Relaxed structures: Fr2TaSCl5

In Fr2TaSCl5, one Cl atom in 20 (site 1 of 2) was replaced by Se or Br. All runs used one cell of 36 atoms, in which the atoms and the lattice relaxed.

Fr2TaSCl5 (I4mm), relaxed in BEEF-vdW (VASP):
{"group": "I4mm", "cell": {"a": 7.561, "c": 11.226}, "sites": [["Cl", "2a", 0, 0, 0.5357], ["Cl", "8c", 0.226, 0.226, 0.7486], ["Fr", "4b", 0, 0.5, 0.0008], ["S", "2a", 0, 0, 0.968], ["Ta", "2a", 0, 0, 0.7707]]}

Se substituting for Cl (site 1 of 2) in Fr2TaSCl5 (I4mm), 1 in 20, spin-polarized, relaxed in r2SCAN (VASP):
{"group": "I4mm", "cell": {"a": 10.481, "c": 21.661}, "sites": [["Cl", "2a", 0, 0, 0.2335], ["Cl", "4b", 0, 0.5, 0.4843], ["Cl", "8d", 0, 0.2284, 0.1246], ["Cl", "8d", 0, 0.2292, 0.627], ["Cl", "8d", 0, 0.2711, 0.3759], ["Cl", "8d", 0, 0.2717, 0.876], ["Fr", "8c", 0.2447, 0.2447, 0.2497], ["Fr", "8c", 0.2487, 0.2487, 0.4993], ["S", "2a", 0, 0, 0.0109], ["S", "2a", 0, 0, 0.5128], ["S", "4b", 0, 0.5, 0.2626], ["Se", "2a", 0, 0, 0.7416], ["Ta", "2a", 0, 0, 0.1125], ["Ta", "2a", 0, 0, 0.6154], ["Ta", "4b", 0, 0.5, 0.3644]]}

Se substituting for Cl (site 1 of 2) in Fr2TaSCl5 (I4mm), 1 in 20, spin-polarized, relaxed in PBEsol (VASP):
{"group": "I4mm", "cell": {"a": 10.283, "c": 21.418}, "sites": [["Cl", "2a", 0, 0, 0.234], ["Cl", "4b", 0, 0.5, 0.4844], ["Cl", "8d", 0, 0.2316, 0.1253], ["Cl", "8d", 0, 0.2323, 0.6271], ["Cl", "8d", 0, 0.2681, 0.3759], ["Cl", "8d", 0, 0.2686, 0.8759], ["Fr", "8c", 0.2456, 0.2456, 0.2498], ["Fr", "8c", 0.2491, 0.2491, 0.4993], ["S", "2a", 0, 0, 0.0102], ["S", "2a", 0, 0, 0.5114], ["S", "4b", 0, 0.5, 0.2611], ["Se", "2a", 0, 0, 0.7418], ["Ta", "2a", 0, 0, 0.1132], ["Ta", "2a", 0, 0, 0.6154], ["Ta", "4b", 0, 0.5, 0.3644]]}

Se substituting for Cl (site 1 of 2) in Fr2TaSCl5 (I4mm), 1 in 20, spin-polarized, relaxed in BEEF-vdW (VASP):
{"group": "I4mm", "cell": {"a": 10.754, "c": 22.399}, "sites": [["Cl", "2a", 0, 0, 0.2314], ["Cl", "4b", 0, 0.5, 0.4824], ["Cl", "8d", 0, 0.2245, 0.1243], ["Cl", "8d", 0, 0.2255, 0.6266], ["Cl", "8d", 0, 0.2749, 0.3756], ["Cl", "8d", 0, 0.2755, 0.8759], ["Fr", "8c", 0.2442, 0.2442, 0.2497], ["Fr", "8c", 0.2484, 0.2484, 0.4994], ["S", "2a", 0, 0, 0.0139], ["S", "2a", 0, 0, 0.5156], ["S", "4b", 0, 0.5, 0.2658], ["Se", "2a", 0, 0, 0.7389], ["Ta", "2a", 0, 0, 0.1125], ["Ta", "2a", 0, 0, 0.6152], ["Ta", "4b", 0, 0.5, 0.3647]]}

Br substituting for Cl (site 1 of 2) in Fr2TaSCl5 (I4mm), 1 in 20, relaxed in r2SCAN (VASP):
{"group": "I4mm", "cell": {"a": 10.466, "c": 21.709}, "sites": [["Br", "2a", 0, 0, 0.7421], ["Cl", "2a", 0, 0, 0.2336], ["Cl", "4b", 0, 0.5, 0.4846], ["Cl", "8d", 0, 0.2284, 0.6253], ["Cl", "8d", 0, 0.2288, 0.1252], ["Cl", "8d", 0, 0.2708, 0.3763], ["Cl", "8d", 0, 0.2714, 0.8764], ["Fr", "8c", 0.247, 0.247, 0.2497], ["Fr", "8c", 0.2497, 0.2497, 0.9991], ["S", "2a", 0, 0, 0.012], ["S", "2a", 0, 0, 0.5116], ["S", "4b", 0, 0.5, 0.2632], ["Ta", "2a", 0, 0, 0.1135], ["Ta", "2a", 0, 0, 0.6129], ["Ta", "4b", 0, 0.5, 0.3648]]}

Br substituting for Cl (site 1 of 2) in Fr2TaSCl5 (I4mm), 1 in 20, relaxed in PBEsol (VASP):
{"group": "I4mm", "cell": {"a": 10.281, "c": 21.467}, "sites": [["Br", "2a", 0, 0, 0.7421], ["Cl", "2a", 0, 0, 0.2339], ["Cl", "4b", 0, 0.5, 0.4847], ["Cl", "8d", 0, 0.2312, 0.6256], ["Cl", "8d", 0, 0.2317, 0.1256], ["Cl", "8d", 0, 0.268, 0.3764], ["Cl", "8d", 0, 0.2684, 0.8765], ["Fr", "8c", 0.2474, 0.2474, 0.2498], ["Fr", "8c", 0.2496, 0.2496, 0.9992], ["S", "2a", 0, 0, 0.011], ["S", "2a", 0, 0, 0.5103], ["S", "4b", 0, 0.5, 0.2619], ["Ta", "2a", 0, 0, 0.114], ["Ta", "2a", 0, 0, 0.6131], ["Ta", "4b", 0, 0.5, 0.3649]]}

Br substituting for Cl (site 1 of 2) in Fr2TaSCl5 (I4mm), 1 in 20, relaxed in BEEF-vdW (VASP):
{"group": "I4mm", "cell": {"a": 10.703, "c": 22.57}, "sites": [["Br", "2a", 0, 0, 0.7392], ["Cl", "2a", 0, 0, 0.2312], ["Cl", "4b", 0, 0.5, 0.482], ["Cl", "8d", 0, 0.2251, 0.6247], ["Cl", "8d", 0, 0.2257, 0.1252], ["Cl", "8d", 0, 0.274, 0.376], ["Cl", "8d", 0, 0.2747, 0.8762], ["Fr", "8c", 0.2476, 0.2476, 0.2498], ["Fr", "8c", 0.2496, 0.2496, 0.9992], ["S", "2a", 0, 0, 0.0159], ["S", "2a", 0, 0, 0.5147], ["S", "4b", 0, 0.5, 0.2667], ["Ta", "2a", 0, 0, 0.114], ["Ta", "2a", 0, 0, 0.6126], ["Ta", "4b", 0, 0.5, 0.365]]}
